Relaxed surfaces of ILa5Te4 (I4/m)

Miller indices refer to the conventional cell with roughly a = 10.2 Å, c = 6.5 Å. A slab's termination, or an adsorbate's site, needn't be the most stable one. Unless it was free, the lattice is the bulk crystal's, which may come from another functional.

A (310) slab (4 I, 20 La and 16 Te atoms), relaxed in r2SCAN+rVV10 with the first 20 atoms held:
40
Lattice="6.4661 0 0 3.233 16.1512 0 0 0 25.5371" pbc="T T F"
Te 3.233 3.216 11.098
Te 6.466 6.516 11.139
La 6.466 9.731 11.05
La 3.233 12.818 11.113
I 0 0 11.153
La 3.233 0 11.153
La 6.466 3.333 11.193
Te 3.233 9.635 11.168
Te 6.466 12.935 11.209
La 3.233 6.42 11.257
La 3.233 3.27 14.28
La 6.466 6.357 14.344
Te 3.233 12.907 14.328
Te 3.233 0.056 14.37
Te 6.466 3.175 14.398
Te 3.233 6.475 14.439
La 3.233 9.691 14.384
I 6.466 9.691 14.384
La 6.466 13.024 14.424
La 3.233 16.111 14.487
Te 6.466 3.247 7.743
I 3.233 6.469 7.689
Te 6.466 9.666 7.687
Te 3.233 12.971 7.726
Te 6.466 16.104 7.746
La 6.466 0.032 8.052
La 3.233 3.117 8.064
La 6.466 6.452 8.113
La 3.233 9.821 8.113
La 6.466 12.88 8.128
La 6.466 3.239 17.424
La 3.233 12.962 17.409
La 6.466 16.021 17.424
La 3.233 6.574 17.473
La 6.466 9.659 17.485
Te 6.466 0.025 17.85
I 3.233 3.221 17.848
Te 6.466 6.444 17.794
Te 3.233 9.738 17.791
Te 6.466 12.871 17.811

A (001) slab (4 I, 20 La and 16 Te atoms), relaxed in r2SCAN+rVV10 with the first 20 atoms held:
40
Lattice="10.2149 0 0 0 10.2149 0 0 0 25.3391" pbc="T T F"
La 0 0 11.053
Te 7.181 1.07 11.053
La 4.091 1.932 11.053
Te 1.07 3.033 11.053
La 8.282 4.091 11.053
I 5.107 5.107 11.053
La 1.932 6.124 11.053
Te 9.145 7.181 11.053
La 6.124 8.282 11.053
Te 3.033 9.145 11.053
I 0 0 14.286
La 7.04 1.016 14.286
Te 4.038 2.074 14.286
La 1.016 3.175 14.286
Te 8.141 4.038 14.286
La 5.107 5.107 14.286
Te 2.074 6.177 14.286
La 9.199 7.04 14.286
Te 6.177 8.141 14.286
La 3.175 9.199 14.286
I 0 0 7.583
Te 4.012 2.073 7.629
Te 8.142 4.012 7.629
Te 2.073 6.203 7.629
Te 6.203 8.142 7.629
La 5.107 5.107 7.946
La 6.986 1.03 8.008
La 1.03 3.229 8.008
La 9.185 6.986 8.008
La 3.229 9.185 8.008
La 4.078 1.879 17.331
La 8.336 4.078 17.331
La 1.879 6.137 17.331
La 6.137 8.336 17.331
La 0 0 17.393
Te 7.181 1.095 17.711
Te 1.095 3.034 17.711
Te 9.12 7.181 17.711
Te 3.034 9.12 17.711
I 5.107 5.107 17.756

A (100) slab (3 I, 15 La and 12 Te atoms), relaxed in r2SCAN+rVV10:
30
Lattice="6.4661 0 0 0 10.2149 0 0 0 30.0029" pbc="T T F"
Te 0 6.131 7.699
La 3.233 5.895 8.109
Te 3.233 2.855 8.564
La 0 3.217 9.089
I 0 10.135 9.582
La 3.233 0.123 10.168
La 0 7.042 10.884
Te 3.233 7.204 10.886
La 3.233 4.066 11.667
Te 0 4.086 12.045
La 0 0.985 12.854
Te 3.233 1.156 13.074
La 3.233 8.271 13.845
Te 0 8.186 14.003
La 0 5.107 15.001
I 3.233 5.107 15.001
Te 0 2.029 16
La 3.233 1.944 16.158
Te 3.233 9.059 16.929
La 0 9.23 17.148
Te 0 6.129 17.958
La 3.233 6.149 18.336
Te 3.233 3.011 19.116
La 0 3.173 19.119
La 3.233 10.092 19.835
I 0 0.08 20.42
La 0 6.998 20.914
Te 3.233 7.36 21.439
La 3.233 4.32 21.894
Te 0 4.084 22.303

A (110) slab (2 I, 10 La and 8 Te atoms), relaxed in r2SCAN+rVV10 with the first 8 atoms held:
20
Lattice="6.4661 0 0 3.233 7.223 0 0 0 28.6975" pbc="T T F"
Te 6.466 1.389 12.142
La 3.233 1.527 12.079
La 6.466 4.259 13.516
Te 3.233 4.322 13.654
La 0 0 15.043
I 3.233 0 15.043
Te 6.466 2.901 16.432
La 3.233 2.964 16.57
I 6.466 0.005 7.611
La 3.233 0.135 8.223
Te 3.233 3.063 9.063
La 6.466 2.841 9.429
La 3.233 5.755 10.724
Te 6.466 5.76 10.799
Te 3.233 5.857 17.898
La 6.466 5.655 18.075
La 6.466 1.569 19.225
Te 3.233 1.303 19.483
La 3.233 4.193 20.496
Te 6.466 4.272 21.016

A (101) slab (6 I, 30 La and 24 Te atoms), relaxed in r2SCAN+rVV10:
60
Lattice="7.9136 0 0 -2.6416 15.6052 0 0 0 32.0304" pbc="T T F"
I 0.153 0.065 7.711
La 2.79 1.766 8.778
Te 5.348 3.603 8.794
La 1.374 9.584 8.801
Te 3.994 11.33 8.812
La -0.103 5.457 9.701
La -1.414 13.194 9.679
Te 2.723 7.025 9.785
Te 1.4 14.796 9.832
La 6.593 1.097 10.513
La 5.301 8.88 10.498
Te 1.213 2.963 11.125
Te -0.093 10.746 11.216
La 3.888 4.665 11.548
La 2.596 12.464 11.601
Te 5.175 14.274 12.243
Te 6.48 6.457 12.294
La 2.555 0.418 12.585
La 1.249 8.188 12.608
I 5.266 2.215 13.304
I 3.983 9.97 13.252
La 0.063 4.087 13.843
La -1.309 11.921 13.865
Te 2.679 5.823 14.332
Te 1.328 13.651 14.35
La 5.303 7.534 15.044
La 4.003 15.323 14.997
Te 1.328 1.584 15.391
Te -0.008 9.408 15.407
La 2.657 11.138 15.976
La 3.924 3.361 16.055
Te 6.589 5.091 16.623
Te 5.253 12.915 16.64
La 1.278 6.965 16.987
La -0.064 14.781 17.033
Te 5.253 0.847 17.681
Te 3.902 8.676 17.698
La -0.023 2.578 18.165
La -1.395 10.412 18.187
I 1.315 12.283 18.726
I 2.599 4.529 18.778
La 5.333 6.31 19.422
La 4.026 14.081 19.445
Te 0.101 8.042 19.737
Te 1.406 0.225 19.787
La 3.985 2.035 20.429
La 2.693 9.834 20.483
Te 6.675 3.753 20.814
Te 5.368 11.535 20.906
La 1.281 5.619 21.533
La -0.012 13.402 21.517
Te 3.858 7.473 22.245
Te 2.539 15.308 22.198
La -1.229 9.042 22.329
La 0.082 1.305 22.351
Te 2.588 3.169 23.219
La 5.207 4.915 23.23
Te 1.234 10.896 23.237
La 3.791 12.733 23.253
I -1.486 14.433 24.32

A (411) slab (5 I, 25 La and 20 Te atoms), relaxed in r2SCAN+rVV10 with the first 19 atoms held:
50
Lattice="12.0932 0 0 -0.8718 12.058 0 0 0 27.0059" pbc="T T F"
Te 6.047 7.334 11.572
La 7.717 10.072 11.654
Te 10.33 0.7 11.967
La -0.049 3.367 12.246
I 1.721 6.185 12.447
La 3.491 9.003 12.648
Te 5.206 11.67 12.927
La 7.819 2.298 13.24
Te 9.488 5.036 13.322
La 11.221 7.731 13.604
Te 0.861 10.426 13.886
La 3.402 1.107 13.967
Te 5.144 3.792 14.281
La 6.858 6.46 14.559
I 8.628 9.277 14.76
La 11.27 0.037 14.962
Te 0.892 2.704 15.24
La 2.633 5.39 15.553
Te 4.302 8.129 15.635
I 0.104 0.172 7.741
Te 3.517 5.561 8.139
La 1.64 3.051 8.413
Te 6.883 10.94 8.599
La 5.03 8.304 8.831
La 9.577 1.509 9.138
Te 11.048 4.369 9.064
Te 2.429 9.759 9.515
La 0.881 6.923 9.556
I 6.842 3.123 9.898
La 5.181 0.212 10.06
La 8.692 5.882 10.512
Te 10.341 8.579 10.459
La 0.005 11.256 10.929
Te 2.617 1.907 11.067
La 4.262 4.678 11.235
La 6.07 10.787 15.96
Te 8.573 1.5 16.13
La 10.338 4.189 16.277
La 1.65 9.562 16.688
Te 0.008 6.864 16.764
La 6.038 3.233 17.168
I 4.321 0.313 17.277
Te 7.951 5.719 17.71
La 9.495 8.563 17.651
La 1.588 1.985 18.103
Te -0.659 11.112 18.188
La 5.35 7.185 18.371
Te 3.451 4.57 18.631
La 9.627 0.423 18.756
Te 6.868 9.945 19.041

A (111) slab (5 I, 25 La and 20 Te atoms), relaxed in r2SCAN+rVV10:
50
Lattice="12.0894 0 0 -3.4584 11.5842 0 0 0 28.2407" pbc="T T F"
Te 6.74 0.14 7.823
La -0.815 6.087 8.369
Te 10.435 3.03 8.737
La 2.436 8.942 9.049
I 6.061 4.455 9.274
La -1.36 10.101 9.339
Te 1.967 5.805 9.631
La 9.188 0.235 9.789
Te 9.241 7.451 10.204
La 5.2 1.408 10.294
Te 5.22 8.748 10.638
La 0.84 3.078 10.805
La 8.77 4.425 11.223
Te 0.883 10.128 11.426
I 8.588 11.554 11.545
La 4.357 5.821 11.713
La -0.086 7.128 12.004
Te 7.756 1.522 12.198
Te 3.485 2.86 12.652
La 7.716 8.563 12.743
La 3.515 10.146 13.114
Te -0.835 4.232 13.184
La -0.876 11.496 13.638
Te 6.893 5.642 13.672
La 10.36 1.288 14.12
I 2.586 7.08 14.12
La 6.049 2.664 14.602
Te -1.72 8.519 14.568
La 1.658 4.015 15.126
Te 6.008 9.928 15.057
La 9.546 5.598 15.497
Te 1.687 11.301 15.588
Te 0.875 1.055 16.043
La 5.259 7.033 16.236
La 0.815 8.34 16.528
I 8.674 2.607 16.695
Te 4.289 4.033 16.814
La 8.492 9.736 17.018
La 4.332 11.083 17.436
Te -0.047 5.413 17.603
La 3.431 1.169 17.946
Te 8.021 6.71 18.037
La -0.557 2.342 18.451
Te 3.206 8.356 18.609
La 6.532 4.06 18.902
I -0.888 9.706 18.967
La 2.737 5.219 19.191
Te 6.827 11.131 19.504
La 5.988 8.074 19.871
Te 1.891 2.437 20.418

A (110) slab (4 I, 20 La and 16 Te atoms), relaxed in r2SCAN+rVV10 with the first 20 atoms held:
40
Lattice="6.4661 0 0 0 14.4461 0 0 0 30.0861" pbc="T T F"
Te 0 1.389 12.142
La 3.233 1.527 12.079
Te 3.233 8.612 12.142
La 0 8.75 12.079
La 0 4.259 13.516
La 3.233 11.482 13.516
Te 3.233 4.322 13.654
Te 0 11.545 13.654
La 0 0 15.043
I 3.233 0 15.043
I 0 7.223 15.043
La 3.233 7.223 15.043
Te 0 2.901 16.432
Te 3.233 10.124 16.432
La 3.233 2.964 16.57
La 0 10.187 16.57
Te 3.233 5.834 17.944
Te 0 13.058 17.944
La 0 5.696 18.007
La 3.233 12.92 18.007
I 0 0.021 7.627
La 3.233 0.145 8.24
Te 3.233 3.09 9.07
Te 0 10.119 9.106
La 0 2.867 9.463
La 3.233 10.254 9.535
Te 0 5.86 10.588
La 0 12.969 10.689
Te 3.233 13.045 10.842
La 3.233 5.673 10.883
La 0 1.55 19.203
Te 0 8.624 19.244
La 3.233 8.7 19.397
Te 3.233 1.363 19.498
La 3.233 4.356 20.623
La 0 11.416 20.551
Te 0 4.133 21.016
Te 3.233 11.55 20.98
La 0 7.078 21.846
I 3.233 7.202 22.459

A (411) slab (10 I, 50 La and 40 Te atoms), relaxed in r2SCAN+rVV10 with the first 38 atoms held:
100
Lattice="12.0894 0 0 1.7441 24.1234 0 0 0 27.2074" pbc="T T F"
Te 7.751 5.501 11.572
Te 8.623 17.563 11.572
La 10.362 3.639 11.654
La 11.234 15.701 11.654
Te 0.825 1.709 11.967
Te 1.697 13.77 11.967
La 4.234 11.868 12.246
La 5.106 23.929 12.246
I 6.917 9.899 12.447
I 7.789 21.961 12.447
La 9.599 7.93 12.648
La 10.472 19.992 12.648
Te 12.136 6.028 12.927
Te 13.008 18.089 12.927
La 2.6 4.097 13.24
La 3.472 16.159 13.24
Te 5.211 2.235 13.322
Te 6.083 14.296 13.322
La 7.774 0.312 13.604
La 8.646 12.374 13.604
Te 11.209 10.451 13.886
Te 12.081 22.513 13.886
La 1.731 8.588 13.967
La 2.603 20.65 13.967
Te 4.284 6.658 14.281
Te 5.156 18.72 14.281
La 6.82 4.755 14.559
La 7.692 16.817 14.559
I 9.503 2.787 14.76
I 10.375 14.848 14.76
La 0.096 0.818 14.962
La 0.968 12.88 14.962
Te 3.505 10.977 15.24
Te 4.377 23.039 15.24
Te 8.669 7.184 15.635
La 6.058 9.047 15.553
Te 9.541 19.246 15.635
La 6.93 21.109 15.553
I 1.906 24.01 7.744
Te 7.034 20.211 8.149
Te 6.135 8.194 8.156
La 3.746 10.252 8.446
La 4.668 22.269 8.413
Te 11.266 4.418 8.595
Te 12.135 16.447 8.576
La 8.777 6.478 8.837
La 9.661 18.504 8.832
Te 5.302 12.829 9.011
Te 4.425 0.732 9.059
La 1.68 2.413 9.138
La 2.475 14.402 9.103
Te 10.419 8.972 9.497
Te 11.302 20.995 9.515
La 7.698 10.711 9.559
La 8.581 22.753 9.555
I 3.478 5.025 9.91
I 4.347 17.004 9.927
La 0.676 6.897 10.047
La 1.574 18.918 10.054
Te 9.579 13.188 10.444
Te 8.68 1.13 10.46
La 6.105 2.968 10.511
La 7.01 15.017 10.519
La 12.113 11.24 10.936
La 12.969 23.306 10.93
Te 2.588 9.297 11.078
Te 3.451 21.364 11.06
La 5.237 7.474 11.242
La 6.092 19.514 11.241
La 11.183 5.211 15.966
La 12.072 17.295 15.966
Te 1.742 3.389 16.129
Te 2.623 15.445 16.147
La 4.306 1.446 16.271
La 5.195 13.503 16.278
La 10.315 9.717 16.696
Te 7.74 11.555 16.747
La 11.154 21.792 16.689
Te 8.584 23.621 16.764
La 3.654 5.789 17.161
La 4.5 17.891 17.153
I 0.852 7.661 17.298
I 1.728 19.805 17.28
La 8.722 1.974 17.648
Te 6 3.713 17.71
La 9.583 14.056 17.653
Te 6.862 15.814 17.692
La 2.65 10.273 18.07
Te 11.995 11.953 18.149
La 3.6 22.407 18.104
Te 12.861 23.98 18.197
La 7.643 6.208 18.37
La 8.503 18.305 18.375
Te 5.154 8.268 18.613
Te 6.029 20.362 18.632
La 0.584 2.434 18.762
La 1.406 14.54 18.794
Te 10.285 4.491 19.052
Te 11.13 16.598 19.058
I 4.168 12.799 19.463

A (130) slab (4 I, 20 La and 16 Te atoms), relaxed in r2SCAN+rVV10 with the first 18 atoms held:
40
Lattice="6.4661 0 0 3.233 16.1512 0 0 0 29.9424" pbc="T T F"
La 3.233 4.492 12.28
Te 6.466 4.486 12.432
Te 6.466 9 12.997
La 3.233 9.151 13.003
La 3.233 13.46 13.709
Te 6.466 13.612 13.715
Te 3.233 1.974 14.28
La 6.466 1.968 14.432
I 3.233 6.46 14.971
La 6.466 6.46 14.971
La 6.466 10.953 15.511
Te 3.233 10.947 15.662
Te 3.233 15.461 16.227
La 6.466 15.612 16.233
La 3.233 3.77 16.939
Te 6.466 3.921 16.945
Te 6.466 8.435 17.511
La 3.233 8.429 17.662
Te 6.466 5.171 7.694
La 3.233 5.122 8.238
I 6.466 9.774 8.329
La 3.233 9.6 8.908
Te 3.233 2.377 9.657
La 6.466 2.812 9.881
La 6.466 7.059 10.399
Te 3.233 7.098 10.606
Te 3.233 11.849 10.977
La 6.466 11.522 11.234
I 3.233 16.061 11.548
La 3.233 0.091 11.892
La 3.233 12.842 18.037
I 6.466 13.013 18.383
La 6.466 1.307 18.565
Te 3.233 1.217 18.99
La 6.466 6.043 19.441
Te 3.233 5.622 19.527
La 6.466 10.095 20.063
Te 3.233 10.609 20.279
La 3.233 7.848 21.642
Te 6.466 7.724 22.233

A (101) slab (3 I, 15 La and 12 Te atoms), relaxed in r2SCAN+rVV10 with the first 14 atoms held:
30
Lattice="7.9136 0 0 1.3208 7.8026 0 0 0 31.4869" pbc="T T F"
Te 2.648 7.524 12.174
La 7.986 2.591 12.74
I 6.593 5.571 13.283
La 3.879 0.747 13.827
Te 2.624 3.617 14.393
La 1.384 6.526 14.982
Te 6.539 1.554 15.443
La 5.272 4.455 16.015
Te 4.005 7.355 16.587
La 1.246 2.383 17.049
Te 7.92 5.292 17.638
La 5.344 0.359 18.203
I 3.951 3.338 18.747
La 2.558 6.318 19.29
I 7.897 0.188 7.725
La 6.598 3.05 8.763
Te 5.261 5.883 8.814
La 2.632 0.89 9.661
Te 1.392 3.861 9.897
La 7.915 6.729 10.519
Te 5.282 1.76 11.201
La 3.931 4.638 11.58
Te 7.908 1.419 19.778
La 6.612 4.288 20.444
Te 5.29 7.18 20.832
La 2.594 2.214 21.506
Te 1.209 5.088 22.174
La 6.61 0.309 22.33
Te 5.226 3.101 23.208
La 3.917 5.97 23.257
